Relaxed point defects in BaSn2P2 (P42mc)

Each is one defect in a periodic cell, named by the atoms that it adds and removes. Nearby atoms may have rearranged, and its site needn't be the most stable one. Unless it was free, the lattice is the bulk crystal's, which may come from another functional.

Sn in place of one Ba atom (Ba11P24Sn25, charge -1, atomic moments summing to 0.5 μB), loosely relaxed in r2SCAN+rVV10:
60
Lattice="-8.0888 8.0888 0 -8.0888 0 -9.0836 -8.0888 -8.0888 9.0836" pbc="T T T"
P -9.957 1.838 -6.673
P -14.242 6.254 -6.618
P -10.101 -1.815 -6.539
Sn -13.519 4.022 -5.766
Sn -10.698 4.048 -5.786
Ba -8.093 -0.006 -4.602
Ba -4.099 -0.013 -4.355
Ba -12.123 0.027 -4.284
Sn -17.559 4 -3.353
Sn -14.784 4.035 -3.331
Sn -9.438 4.059 -3.344
P -9.937 1.843 -2.267
P -9.916 6.32 -2.267
P -6.278 -1.852 -2.167
P -18.031 -1.847 -2.24
P -14.3 -1.841 -2.228
P -18.012 1.79 -2.224
P -6.219 1.826 -2.229
P -9.855 -1.913 -2.14
P -14.386 1.86 -2.143
Sn -20.237 2.559 -1.355
Sn -12.102 -2.661 -1.332
Sn -12.134 2.61 -1.322
Sn -4.034 2.59 -1.291
Sn -12.121 5.478 -1.343
Ba -16.184 -0.083 -0.005
Ba -8.077 0.2 0.019
Ba -8.098 -3.993 0.225
Ba -16.125 -4.382 0.403
Ba -8.165 4.751 0.352
Sn -20.246 -1.423 1.146
Sn -12.14 -1.436 1.127
Sn -20.265 1.368 1.126
Sn -12.123 1.365 1.128
Sn -4.054 -1.428 1.153
Sn -3.988 1.36 1.176
P -18.061 1.849 2.24
P -18.047 -1.891 2.267
P -14.311 -1.922 2.294
P -6.261 -1.886 2.283
P -9.963 -1.817 2.33
P -14.312 1.788 2.292
P -9.977 1.869 2.33
P -14.252 -6.249 2.44
P -6.129 1.799 2.413
Sn -5.539 -4.093 3.228
Sn -10.646 -4.045 3.232
Sn -13.479 -4.05 3.321
Sn -10.795 4.016 3.323
Ba -16.195 -0.048 4.393
Ba -8.072 -0.002 4.534
Ba -12.115 -0.028 4.71
Sn -9.456 -4.031 5.715
Sn -6.71 -4.017 5.717
Sn -14.759 -4.045 5.761
P -9.964 -6.31 6.695
P -14.348 1.79 6.732
P -14.332 -1.777 6.814
Sn -12.139 -2.62 7.755
Sn -16.198 0.2 8.052

Sn in place of one Ba atom (Ba11P24Sn25, charge -3, atomic moments summing to 0.5 μB), loosely relaxed in r2SCAN+rVV10:
60
Lattice="-8.0888 8.0888 0 -8.0888 0 -9.0836 -8.0888 -8.0888 9.0836" pbc="T T T"
P -10.03 -1.835 -6.645
P -10.015 1.813 -6.581
P -14.184 6.249 -6.554
Sn -13.406 4.026 -5.703
Sn -10.576 4.047 -5.57
Ba -8.121 0.027 -4.569
Ba -12.174 -0.068 -4.436
Ba -4.19 0.035 -4.354
Sn -17.598 3.996 -3.392
Sn -14.828 4.014 -3.355
Sn -9.618 4.01 -2.915
P -18.225 -1.531 -2.405
P -10.108 1.537 -2.375
P -9.96 6.933 -2.367
P -14.322 -1.847 -2.272
P -18.062 1.791 -2.269
P -9.891 -1.902 -2.223
P -6.275 -1.903 -2.155
P -14.508 1.793 -2.212
P -6.248 1.927 -2.125
Sn -11.999 5.458 -1.496
Sn -12.127 -2.644 -1.375
Sn -12.237 2.477 -1.391
Sn -20.275 2.577 -1.362
Ba -16.223 -0.137 -0.064
Ba -8.084 0.121 -0.034
Ba -8.073 -4.028 0.214
Ba -16.095 -4.529 0.498
Ba -7.935 4.49 0.472
Sn -3.979 -1.397 1.019
Sn -12.097 -1.514 1.143
Sn -12.142 1.3 1.081
Sn -3.964 1.462 1.082
Sn -20.209 -1.397 1.173
Sn -20.22 1.418 1.165
P -17.989 -1.998 2.203
P -6.179 -1.862 2.21
P -14.318 1.829 2.234
P -9.978 1.866 2.243
P -14.279 -1.998 2.274
P -9.907 -1.884 2.317
P -18.013 1.892 2.257
P -6.143 1.913 2.301
P -14.176 -6.226 2.542
Sn -5.543 -4.067 3.233
Sn -10.785 4.023 3.245
Sn -10.504 -4.053 3.456
Sn -13.385 -4.027 3.451
Ba -16.175 -0.057 4.291
Ba -8.122 -0.056 4.489
Ba -12.182 0.087 4.653
Sn -14.958 -4.038 5.744
Sn -6.879 -4.005 5.68
Sn -9.622 -4.009 6.14
P -9.945 -6.907 6.701
P -14.421 -1.711 6.715
P -14.377 1.831 6.727
Sn -11.989 -5.437 7.621
Sn -12.234 -2.477 7.713
Sn -16.142 -0.018 8.211

Sn in place of one P atom (Ba12P23Sn25, charge +1), relaxed in r2SCAN+rVV10:
60
Lattice="-8.0888 8.0888 0 -8.0888 0 -9.0836 -8.0888 -8.0888 9.0836" pbc="T T T"
P -10.056 1.804 -6.862
P -10.039 -1.812 -6.846
P -14.267 6.227 -6.837
Sn -13.568 4.019 -5.915
Sn -10.707 4.001 -5.894
Ba -8.199 -0.172 -4.723
Ba -12.045 7.753 -4.605
Ba -16.178 0.08 -4.526
Ba -12.178 0.033 -4.32
Sn -17.573 4.093 -3.41
Sn -14.794 4.128 -3.444
Sn -9.457 4.062 -3.429
P -17.945 -1.761 -2.284
P -9.958 -1.803 -2.277
P -6.268 -1.673 -2.293
P -9.945 6.252 -2.256
P -14.288 -1.791 -2.183
P -9.937 1.895 -2.243
P -17.942 1.955 -2.158
P -14.409 1.957 -2.222
Sn -6.186 1.377 -1.754
Sn -12.163 5.523 -1.367
Sn -12.078 -5.414 -1.269
Sn -12.102 -2.564 -1.26
Sn -12.169 2.639 -1.335
Ba -24.155 -0.026 -0.026
Ba -16.166 -0.029 0.013
Ba -8.537 -0.152 0.202
Ba -8.196 -4.151 0.324
Ba -16.063 -4.077 0.321
Ba -8.28 4.077 0.307
Sn -4.124 1.47 0.932
Sn -20.186 -1.495 1.006
Sn -4.138 -1.322 1.075
Sn -20.244 1.336 1.139
Sn -12.208 1.367 1.135
Sn -12.16 -1.453 1.253
P -6.296 1.895 2.147
P -18.029 -1.893 2.26
P -6.285 -1.786 2.286
P -14.364 1.864 2.326
P -14.299 -6.335 2.404
P -14.309 -1.912 2.434
P -18.104 1.741 2.403
P -10.062 1.843 2.367
P -10.015 -1.957 2.453
Sn -5.486 -3.994 3.15
Sn -10.76 4.086 3.225
Sn -10.764 -4.166 3.384
Sn -13.606 -4.136 3.408
Ba -16.115 -0.02 4.556
Ba -12.096 0.046 4.811
Sn -6.508 -3.966 5.687
Sn -9.252 -3.923 5.67
Sn -14.795 -4.132 5.909
P -14.286 -1.843 6.826
P -14.243 1.917 6.834
P -9.391 -6.061 7.028
Sn -11.764 -5.561 7.364
Sn -12.044 -2.705 7.604

Sn in place of one P atom (Ba12P23Sn25, charge +3), loosely relaxed in r2SCAN+rVV10:
60
Lattice="-8.0888 8.0888 0 -8.0888 0 -9.0836 -8.0888 -8.0888 9.0836" pbc="T T T"
Ba -8.088 0.011 -9.042
P -10.14 1.776 -6.926
P -14.353 6.173 -6.854
P -10.125 -1.828 -6.733
Sn -10.807 3.944 -5.909
Sn -13.663 3.967 -5.901
Ba -8.213 -0.544 -4.562
Ba -16.137 0.002 -4.464
Ba -12.139 0.023 -4.38
Ba -11.993 7.456 -4.43
Sn -6.292 2.192 -3.635
Sn -14.785 4.034 -3.366
Sn -9.519 4.104 -3.45
Sn -17.604 4.077 -3.228
P -9.656 1.888 -2.256
P -6.174 -1.868 -2.187
P -18.06 -1.845 -2.198
P -14.274 -1.705 -2.167
P -14.264 1.866 -2.218
P -9.963 -1.818 -2.063
P -9.88 6.184 -2.099
P -14.337 -6.064 -1.974
P -18.027 1.967 -1.961
Sn -4.101 2.443 -1.766
Sn -11.979 2.474 -1.333
Sn -12.094 5.334 -1.244
Sn -12.162 -2.484 -1.103
Sn -12.156 -5.319 -1.013
Ba -16.131 -0.006 0.031
Ba -8.199 -0.081 0.139
Ba -16.491 -4.02 0.164
Ba -15.994 4.017 0.183
Ba -8.416 4.077 0.427
Sn -4.211 1.392 0.87
Sn -20.279 -1.588 0.98
Sn -4.184 -1.408 1.126
Sn -12.12 1.392 1.239
Sn -20.104 1.204 1.252
Sn -12.175 -1.387 1.437
P -6.316 1.818 2.183
P -18.126 -1.941 2.262
P -17.887 1.702 2.282
P -14.309 1.885 2.335
P -14.462 -2.259 2.41
P -9.926 -1.804 2.416
P -6.295 -1.831 2.398
P -9.993 1.886 2.467
P -14.112 -6.621 2.782
Sn -13.166 -4.336 3.062
Sn -10.377 -4.131 3.188
Sn -5.53 -4.019 3.329
Sn -10.794 4.083 3.396
Ba -16.138 0.441 4.699
Sn -15.002 -3.02 4.952
Ba -11.988 0.387 5.022
Sn -9.361 -3.971 5.725
Sn -6.6 -3.927 5.859
P -14.188 -1.451 6.685
P -9.772 -6.108 6.981
Sn -12.228 -2.758 7.54

Sn in place of one P atom (Ba12P23Sn25, charge +5), relaxed in r2SCAN+rVV10:
60
Lattice="-8.0888 8.0888 0 -8.0888 0 -9.0836 -8.0888 -8.0888 9.0836" pbc="T T T"
P -10.081 1.78 -6.962
P -14.279 6.057 -6.829
Sn -10.585 3.912 -5.728
Sn -13.464 3.984 -5.696
Ba -8.254 -0.468 -4.882
Ba -12.226 -0.193 -4.453
Ba -16.2 0.095 -4.416
Sn -9.07 4.023 -3.367
Sn -17.581 4.175 -3.264
Sn -14.781 4.233 -3.272
Sn -6.716 1.299 -2.398
P -14.337 -1.743 -2.293
P -6.098 -1.453 -2.28
P -17.916 -1.831 -2.232
P -9.978 -1.699 -2.176
P -9.428 1.809 -2.182
P -9.679 6.216 -2.249
P -18.016 1.987 -2.11
P -14.31 2.036 -2.13
Sn -11.943 5.497 -1.543
Sn -11.973 2.587 -1.414
Sn -4.205 2.786 -1.442
Sn -12.177 -2.503 -1.291
Sn -12.186 -5.358 -1.242
Ba -16.122 -0.04 -0.002
Ba -16.418 -4.06 0.141
Ba -8.114 -4.187 0.353
Ba -8.37 -0.186 0.41
Ba -8.264 4.042 0.507
Sn -4.243 -1.473 0.969
Sn -20.221 1.312 1.141
Sn -12.095 1.413 1.117
Sn -4.235 1.358 1.056
Sn -20.187 -1.518 1.206
Sn -12.232 -1.398 1.235
P -14.468 -2.049 2.23
P -2.08 -1.869 2.173
P -6.313 -1.916 2.285
P -18.016 1.757 2.289
P -14.259 1.839 2.286
P -18.031 -1.953 2.361
P -6.249 1.841 2.439
P -10.015 1.898 2.427
P -10.091 -1.837 2.459
P -14.236 -6.521 2.55
Sn -13.514 -4.201 3.041
Sn -10.719 -4.123 3.182
Sn -5.531 -4.065 3.288
Sn -10.777 4.096 3.352
Ba -16.052 0.105 4.484
Ba -19.983 -0.116 4.576
Ba -12.015 0.306 4.822
Sn -9.545 -4.032 5.651
Sn -6.761 -3.97 5.745
Sn -14.336 -3.687 5.662
P -14.172 -1.447 6.707
P -10.107 -6.183 6.878
P -6.297 -6.127 6.917
Sn -12.075 -2.372 7.665
Ba -16.144 0.021 9.027

Sn in place of one P atom (Ba12P23Sn25, charge -1), relaxed in r2SCAN+rVV10:
60
Lattice="-8.0888 8.0888 0 -8.0888 0 -9.0836 -8.0888 -8.0888 9.0836" pbc="T T T"
P -9.988 -1.858 -6.863
P -14.256 6.214 -6.783
P -9.972 1.777 -6.665
Sn -13.514 4.022 -5.82
Sn -10.669 4.019 -5.816
Ba -8.102 -0.204 -4.655
Ba -16.137 0.019 -4.525
Ba -12.116 7.964 -4.453
Ba -12.093 0.098 -4.306
Sn -14.796 3.995 -3.38
Sn -17.571 4.053 -3.429
Sn -9.453 4.147 -3.357
P -9.934 -1.855 -2.254
P -17.955 -1.814 -2.25
P -14.328 -1.852 -2.208
Sn -6.377 1.561 -2.215
P -14.33 1.817 -2.216
P -17.957 1.907 -2.196
P -9.891 1.95 -2.185
P -10.015 6.33 -2.25
P -6.387 -1.94 -2.149
Sn -3.901 2.545 -1.478
Sn -12.122 -2.617 -1.324
Sn -20.196 2.622 -1.331
Sn -12.13 2.655 -1.316
Sn -12.201 5.505 -1.331
Ba -16.182 -0.03 0.009
Ba -8.335 -0.087 0.115
Ba -16.203 -4.084 0.241
Ba -8.105 -4.076 0.239
Ba -8.068 3.934 0.3
Sn -20.191 -1.437 1.074
Sn -12.134 -1.422 1.149
Sn -4.092 -1.324 1.098
Sn -20.257 1.37 1.115
Sn -12.17 1.375 1.123
Sn -4.004 1.474 1.08
P -14.35 -6.258 2.268
P -18.033 -1.874 2.296
P -14.315 -1.828 2.291
P -6.237 -1.794 2.326
P -6.18 1.833 2.323
P -14.345 1.859 2.294
P -9.995 -1.915 2.375
P -18.121 1.793 2.375
P -10.024 1.81 2.363
Sn -5.473 -4.017 3.181
Sn -10.734 4.062 3.198
Sn -13.664 -4.054 3.268
Sn -10.802 -4.098 3.304
Ba -16.127 -0.052 4.549
Ba -12.06 -0.009 4.8
Sn -9.378 -3.996 5.669
Sn -6.615 -4.022 5.672
Sn -14.781 -3.979 5.789
P -14.218 -1.737 6.807
P -14.292 1.868 6.806
P -9.63 -6.105 6.996
Sn -12.06 -2.677 7.709
Ba -16.126 -0.031 9.058

Sn in place of one P atom (Ba12P23Sn25, charge +2, atomic moments summing to 0.5 μB), relaxed in r2SCAN+rVV10:
60
Lattice="-8.0888 8.0888 0 -8.0888 0 -9.0836 -8.0888 -8.0888 9.0836" pbc="T T T"
P -10.034 1.828 -6.907
P -10.039 -1.817 -6.825
P -14.263 6.254 -6.818
Sn -13.551 4.042 -5.938
Sn -10.689 4.008 -5.901
Ba -8.192 -0.156 -4.719
Ba -12 7.809 -4.615
Ba -16.176 0.08 -4.515
Ba -12.157 -0.027 -4.27
Sn -14.774 4.149 -3.454
Sn -9.443 4.013 -3.424
Sn -17.559 4.095 -3.391
P -17.948 -1.766 -2.267
P -9.951 -1.81 -2.253
P -6.21 -1.587 -2.308
P -9.895 6.229 -2.27
P -14.286 -1.786 -2.18
P -17.947 1.945 -2.167
P -9.944 1.867 -2.232
P -14.418 1.994 -2.208
Sn -6.189 1.264 -1.686
Sn -12.124 5.532 -1.385
Sn -12.094 -5.43 -1.297
Sn -12.104 -2.581 -1.252
Sn -12.167 2.644 -1.333
Ba -24.158 -0.018 -0.031
Ba -16.162 -0.016 0.019
Ba -8.576 -0.154 0.249
Ba -8.21 -4.161 0.343
Ba -16.08 -4.062 0.274
Ba -8.334 4.093 0.283
Sn -20.185 -1.477 1.024
Sn -4.116 1.421 0.966
Sn -4.134 -1.359 1.088
Sn -20.239 1.347 1.122
Sn -12.206 1.378 1.142
Sn -12.166 -1.448 1.25
P -6.31 1.96 2.06
P -18.019 -1.887 2.257
P -6.287 -1.798 2.286
P -14.357 1.857 2.337
P -14.295 -6.344 2.391
P -14.319 -1.917 2.424
P -18.099 1.754 2.386
P -10.063 1.85 2.384
P -10.031 -1.939 2.471
Sn -5.491 -4.005 3.17
Sn -10.762 4.084 3.256
Sn -10.765 -4.159 3.367
Sn -13.596 -4.142 3.366
Ba -16.106 -0.021 4.532
Ba -12.089 0.04 4.794
Sn -6.529 -3.965 5.695
Sn -9.277 -3.92 5.659
Sn -14.75 -4.172 5.879
P -14.316 -1.892 6.845
P -14.282 1.911 6.841
P -9.473 -6.097 6.952
Sn -11.798 -5.519 7.412
Sn -12.053 -2.667 7.629

Sn in place of one P atom (Ba12P23Sn25, charge +4, atomic moments summing to 0.6 μB), relaxed in r2SCAN+rVV10:
60
Lattice="-8.0888 8.0888 0 -8.0888 0 -9.0836 -8.0888 -8.0888 9.0836" pbc="T T T"
P -10.057 1.787 -6.93
P -14.274 6.082 -6.835
Sn -10.584 3.934 -5.75
Sn -13.468 3.995 -5.722
Ba -8.244 -0.482 -4.864
Ba -12.205 -0.143 -4.421
Ba -16.179 0.09 -4.423
Sn -9.114 4.015 -3.364
Sn -17.577 4.15 -3.292
Sn -14.776 4.203 -3.293
Sn -6.682 1.284 -2.443
P -14.342 -1.767 -2.265
P -6.092 -1.5 -2.295
P -17.943 -1.831 -2.241
P -9.965 -1.743 -2.164
P -9.512 1.801 -2.216
P -14.306 2.007 -2.15
P -9.697 6.206 -2.231
P -18.022 1.973 -2.124
Sn -4.213 2.734 -1.451
Sn -11.965 5.481 -1.497
Sn -11.972 2.591 -1.405
Sn -12.175 -2.527 -1.275
Sn -12.188 -5.38 -1.239
Ba -16.149 -8.044 -0.034
Ba -16.142 -0.011 0.007
Ba -16.372 -4.046 0.148
Ba -8.131 -4.173 0.335
Ba -8.361 -0.132 0.394
Ba -8.25 4.056 0.47
Sn -4.226 -1.433 0.984
Sn -12.108 1.426 1.116
Sn -4.209 1.39 1.064
Sn -20.185 -1.497 1.185
Sn -12.212 -1.382 1.222
Sn -20.232 1.319 1.156
P -14.439 -1.998 2.246
P -2.064 -1.867 2.178
P -18.024 -1.932 2.348
P -6.306 -1.892 2.288
P -18.022 1.763 2.299
P -14.276 1.846 2.288
P -10.067 -1.84 2.438
P -10.019 1.888 2.428
P -6.247 1.85 2.422
P -14.263 -6.47 2.537
Sn -13.517 -4.162 3.081
Sn -10.715 -4.117 3.192
Sn -5.528 -4.055 3.273
Sn -10.775 4.091 3.334
Ba -16.055 0.094 4.503
Ba -19.969 -0.12 4.567
Ba -12.03 0.255 4.812
Sn -9.529 -4.035 5.656
Sn -6.751 -3.976 5.725
Sn -14.371 -3.721 5.695
P -14.201 -1.493 6.756
P -10.08 -6.191 6.867
P -6.307 -6.125 6.917
Sn -12.084 -2.431 7.684

P in place of one Ba atom (Ba11P25Sn24, charge +1), relaxed in r2SCAN+rVV10:
60
Lattice="-8.0888 8.0888 0 -8.0888 0 -9.0836 -8.0888 -8.0888 9.0836" pbc="T T T"
P -10.089 1.677 -6.61
P -14.238 6.267 -6.589
P -10.109 -1.831 -6.494
Sn -10.638 4.013 -5.916
Sn -13.438 4.051 -5.75
Ba -8.101 -0.084 -4.582
Ba -16.15 0.081 -4.561
Ba -4.153 0.081 -4.368
Ba -12.103 -0.008 -4.275
Sn -9.423 3.899 -3.466
Sn -17.524 4.079 -3.322
Sn -14.727 4.055 -3.341
P -9.844 6.255 -2.527
P -14.283 -1.788 -2.269
P -6.143 -1.845 -2.176
P -9.901 1.802 -2.234
P -6.264 1.786 -2.202
P -14.365 1.865 -2.161
P -9.873 -1.841 -2.127
P -17.948 1.9 -2.136
Sn -12.107 2.605 -1.386
Sn -12.118 -5.441 -1.341
Sn -12.114 -2.589 -1.278
Sn -4.12 2.69 -1.303
Sn -12.019 5.466 -1.314
P -8.19 6.923 -1.236
Ba -16.209 -0.228 -0.009
Ba -8.082 0.09 0.039
Ba -16.23 -5.253 0.132
Ba -8.055 -4.079 0.179
Ba -8.176 4.295 0.74
Sn -20.253 1.437 1.139
Sn -12.131 1.47 1.127
Sn -20.258 -1.351 1.201
Sn -4.012 -1.419 1.162
Sn -12.087 -1.349 1.186
Sn -4.088 1.367 1.163
P -18.02 -1.905 2.203
P -6.257 -1.823 2.211
P -18.029 1.871 2.233
P -14.341 1.854 2.236
P -9.863 -1.779 2.281
P -6.225 1.907 2.347
P -10.049 1.935 2.424
P -14.217 -6.219 2.514
P -14.205 -1.694 2.492
Sn -10.619 -3.999 3.128
Sn -5.667 -4.018 3.227
Sn -13.462 -3.946 3.233
Sn -10.917 4.069 3.44
Ba -16.211 0.218 4.495
Ba -12.111 0.25 4.634
Sn -14.758 -4.177 5.663
Sn -6.759 -3.968 5.746
Sn -9.553 -3.9 5.715
P -10.134 -6.15 6.621
P -14.569 -1.769 6.628
P -10.249 -1.711 6.676
P -14.262 1.87 6.708
Sn -12.34 -2.494 7.787

P in place of one Ba atom (Ba11P25Sn24, charge -1), loosely relaxed in r2SCAN+rVV10:
60
Lattice="-8.0888 8.0888 0 -8.0888 0 -9.0836 -8.0888 -8.0888 9.0836" pbc="T T T"
P -10.044 1.756 -6.704
P -10.138 -1.828 -6.512
P -14.111 6.34 -6.426
Sn -13.552 3.994 -5.76
Sn -10.739 3.957 -5.761
Ba -8.142 -0.088 -4.572
Ba -16.142 -0.031 -4.541
Ba -12.158 0.045 -4.328
Ba -12.047 7.921 -4.303
Sn -17.508 4.033 -3.36
Sn -14.752 4.019 -3.288
Sn -9.464 3.968 -3.334
P -6.178 1.679 -2.504
P -10.006 6.226 -2.357
P -9.997 1.748 -2.304
P -18.073 -1.943 -2.158
P -9.862 -1.891 -2.151
P -14.371 -1.837 -2.21
P -17.931 1.823 -2.228
P -6.282 -1.897 -2.077
P -14.381 1.821 -2.133
Sn -12.127 -2.616 -1.381
Sn -4.102 2.472 -1.376
Sn -20.093 2.622 -1.327
Sn -12.136 2.569 -1.3
Sn -12.122 5.414 -1.287
P -15.19 -6.985 -0.175
Ba -16.196 -0.064 0.049
Ba -8.1 0.343 0.001
Ba -7.952 5.993 0.116
Ba -16.715 -4.266 0.159
Ba -8.061 -3.96 0.292
Sn -12.147 -1.372 1.062
Sn -20.043 1.274 1.069
Sn -4.083 1.294 1.14
Sn -20.207 -1.495 1.162
Sn -4.111 -1.499 1.209
Sn -12.18 1.402 1.188
P -14.357 -6.391 1.808
P -18.037 -1.958 2.324
P -10.001 -1.849 2.298
P -14.307 -1.733 2.29
P -6.276 -1.966 2.405
P -18.006 1.828 2.371
P -14.349 1.784 2.399
P -6.173 1.766 2.443
P -10.068 1.719 2.464
Sn -13.771 -4.082 2.858
Sn -10.877 -4.054 3.13
Sn -10.726 3.966 3.319
Sn -5.49 -4.145 3.408
Ba -16.145 -0.023 4.628
Ba -11.994 -0.204 4.701
Sn -14.786 -4.234 5.464
Sn -9.615 -4.07 5.609
Sn -6.817 -4.057 5.851
P -14.201 -2.004 6.474
P -9.968 -6.256 6.766
P -14.265 1.76 7.003
Sn -12.209 -2.749 7.758

P in place of one Ba atom (Ba11P25Sn24, charge -3), loosely relaxed in r2SCAN+rVV10:
60
Lattice="-8.0888 8.0888 0 -8.0888 0 -9.0836 -8.0888 -8.0888 9.0836" pbc="T T T"
P -10.08 -1.808 -6.552
P -10.041 1.696 -6.622
P -14.154 6.303 -6.577
Sn -13.454 4.042 -5.772
Sn -10.615 3.993 -5.835
Ba -8.078 -0.01 -4.579
Ba -12.136 -0.021 -4.39
Ba -4.119 0.154 -4.38
Sn -9.362 3.895 -3.378
Sn -14.825 4.008 -3.387
Sn -17.595 4.068 -3.372
P -10.209 6.2 -2.636
P -18.173 -1.485 -2.385
P -14.259 -1.805 -2.298
P -9.968 1.737 -2.279
P -9.887 -1.831 -2.186
P -14.42 1.811 -2.225
P -6.168 1.849 -2.202
P -17.955 1.904 -2.165
P -6.374 -1.918 -2.13
Sn -12.177 2.528 -1.372
Sn -3.905 2.657 -1.396
Sn -12.236 5.381 -1.365
Sn -12.12 -5.453 -1.341
Sn -12.109 -2.596 -1.313
P -9.269 7.587 -1.27
Ba -16.15 -0.201 0.03
Ba -16.218 -5.093 0.133
Ba -8.062 0.199 0.052
Ba -8.151 -4.041 0.221
Ba -8.08 4.959 0.298
Sn -3.968 -1.358 1.06
Sn -12.136 1.385 1.131
Sn -4.045 1.435 1.103
Sn -20.151 -1.384 1.173
Sn -12.07 -1.412 1.174
Sn -20.185 1.419 1.155
P -17.938 -1.961 2.225
P -6.192 -1.826 2.177
P -14.346 1.841 2.242
P -9.87 -1.863 2.28
P -9.994 1.893 2.328
P -14.19 -1.796 2.437
P -18.021 1.846 2.369
P -6.168 1.855 2.387
P -14.193 -6.238 2.458
Sn -5.581 -4.029 3.192
Sn -13.43 -4.013 3.297
Sn -10.83 4.039 3.296
Sn -10.559 -4.025 3.401
Ba -8.097 -0.08 4.527
Ba -16.158 -0.032 4.601
Ba -12.177 0.114 4.701
Sn -6.815 -3.96 5.656
Sn -14.687 -4.04 5.756
Sn -9.575 -3.916 6.024
P -14.275 1.91 6.716
P -9.874 -6.712 6.916
P -14.369 -1.823 6.891
Sn -12.137 -2.509 7.736

P in place of one Ba atom (Ba11P25Sn24, charge -5), loosely relaxed in r2SCAN+rVV10:
60
Lattice="-8.0888 8.0888 0 -8.0888 0 -9.0836 -8.0888 -8.0888 9.0836" pbc="T T T"
P -14.513 6.23 -6.957
P -10.061 -1.909 -6.599
P -9.841 2 -6.556
Sn -13.687 4.057 -5.972
Sn -10.868 4.2 -5.715
Ba -8.022 -0.023 -4.469
Ba -12.062 0.026 -4.352
Ba -3.986 0 -4.304
Sn -9.245 4.063 -3.45
Sn -14.779 4.007 -3.423
Sn -17.55 3.99 -3.316
Sn -14.642 -4.067 -2.927
P -18.027 -1.788 -2.401
P -14.097 -1.576 -2.41
P -6.193 -1.89 -2.275
P -14.352 1.818 -2.266
P -9.769 -1.841 -2.195
P -6.083 1.592 -2.201
P -9.807 1.889 -2.224
P -9.871 6.189 -2.19
P -17.946 1.816 -2.098
Sn -20.384 2.551 -1.606
Sn -12.097 2.571 -1.435
Sn -3.891 2.612 -1.355
Sn -12.034 -2.575 -1.348
Sn -12.086 5.414 -1.347
Ba -16.187 -0.525 -0.014
Ba -7.986 -0.029 -0.002
Ba -16.316 3.873 0.22
Ba -8.422 4.137 0.321
Sn -12.415 -6.555 1.027
Sn -20.403 -1.302 0.999
Sn -12.117 -1.372 1.127
Sn -3.828 1.299 1.089
Sn -12.154 1.447 1.088
Sn -4.085 -1.499 1.181
P -16.192 -5.274 1.426
P -9.904 -1.867 2.23
P -18.291 1.856 2.216
P -14.387 1.911 2.167
P -6.298 -1.908 2.299
P -6.036 1.72 2.286
P -9.995 1.905 2.343
P -18.343 -1.695 2.41
P -14.184 -1.757 2.485
P -14.447 -6.054 2.573
Sn -10.678 -4.01 3.305
Sn -5.718 -4.087 3.447
Sn -10.908 4.004 3.408
Sn -13.528 -3.885 3.608
Ba -16.192 0.113 4.284
Ba -8.017 -0.075 4.542
Ba -12.01 -0.041 4.576
Sn -9.288 -4.021 5.692
Sn -14.585 -3.993 6.238
P -9.943 -6.314 6.536
P -14.254 1.103 6.583
P -14.341 -1.121 6.677
Sn -12.249 -2.466 7.516
Ba -8.197 -7.926 8.832

P in place of one Ba atom (Ba11P25Sn24, charge -2, atomic moments summing to 0.5 μB), loosely relaxed in r2SCAN+rVV10:
60
Lattice="-8.0888 8.0888 0 -8.0888 0 -9.0836 -8.0888 -8.0888 9.0836" pbc="T T T"
P -10.033 1.728 -6.577
P -14.128 6.306 -6.591
P -10.102 -1.814 -6.532
Sn -13.472 4.044 -5.759
Sn -10.634 4.016 -5.767
Ba -8.086 -0.036 -4.573
Ba -4.134 0.131 -4.438
Ba -12.138 -0.028 -4.339
Sn -17.607 4.05 -3.364
Sn -14.831 4.017 -3.368
Sn -9.377 3.954 -3.307
P -10.173 6.335 -2.577
P -14.263 -1.802 -2.293
P -18.075 -1.605 -2.338
P -9.969 1.753 -2.267
P -9.88 -1.847 -2.169
P -14.404 1.834 -2.197
P -6.197 1.807 -2.238
P -17.966 1.87 -2.171
P -6.383 -1.913 -2.112
Sn -12.222 5.432 -1.366
P -9.168 7.834 -1.354
Sn -12.11 -2.602 -1.31
Sn -20.213 2.626 -1.349
Sn -12.165 2.569 -1.346
Sn -3.992 2.589 -1.347
Ba -16.123 -0.198 0.028
Ba -8.092 0.217 0.049
Ba -16.249 -5.022 0.192
Ba -8.126 -4.039 0.21
Ba -8.081 5.151 0.25
Sn -20.119 -1.443 1.147
Sn -4.005 -1.394 1.097
Sn -20.194 1.366 1.106
Sn -12.155 1.378 1.14
Sn -12.066 -1.419 1.174
Sn -4.017 1.391 1.151
P -17.915 -1.99 2.222
P -6.227 -1.834 2.212
P -9.879 -1.889 2.31
P -18.046 1.813 2.338
P -14.365 1.831 2.252
P -14.215 -6.293 2.407
P -14.185 -1.802 2.432
P -10.045 1.833 2.395
P -6.152 1.863 2.373
Sn -5.587 -4.043 3.197
Sn -13.505 -4.054 3.26
Sn -10.643 -4.07 3.313
Sn -10.834 4.02 3.302
Ba -16.158 -0.041 4.537
Ba -8.082 0.008 4.525
Ba -12.156 0.042 4.761
Sn -6.721 -4.007 5.713
Sn -14.697 -4.055 5.753
Sn -9.483 -3.92 5.845
P -9.964 -6.519 6.731
P -14.276 -1.833 6.846
P -14.311 1.865 6.794
Sn -12.077 -2.604 7.724
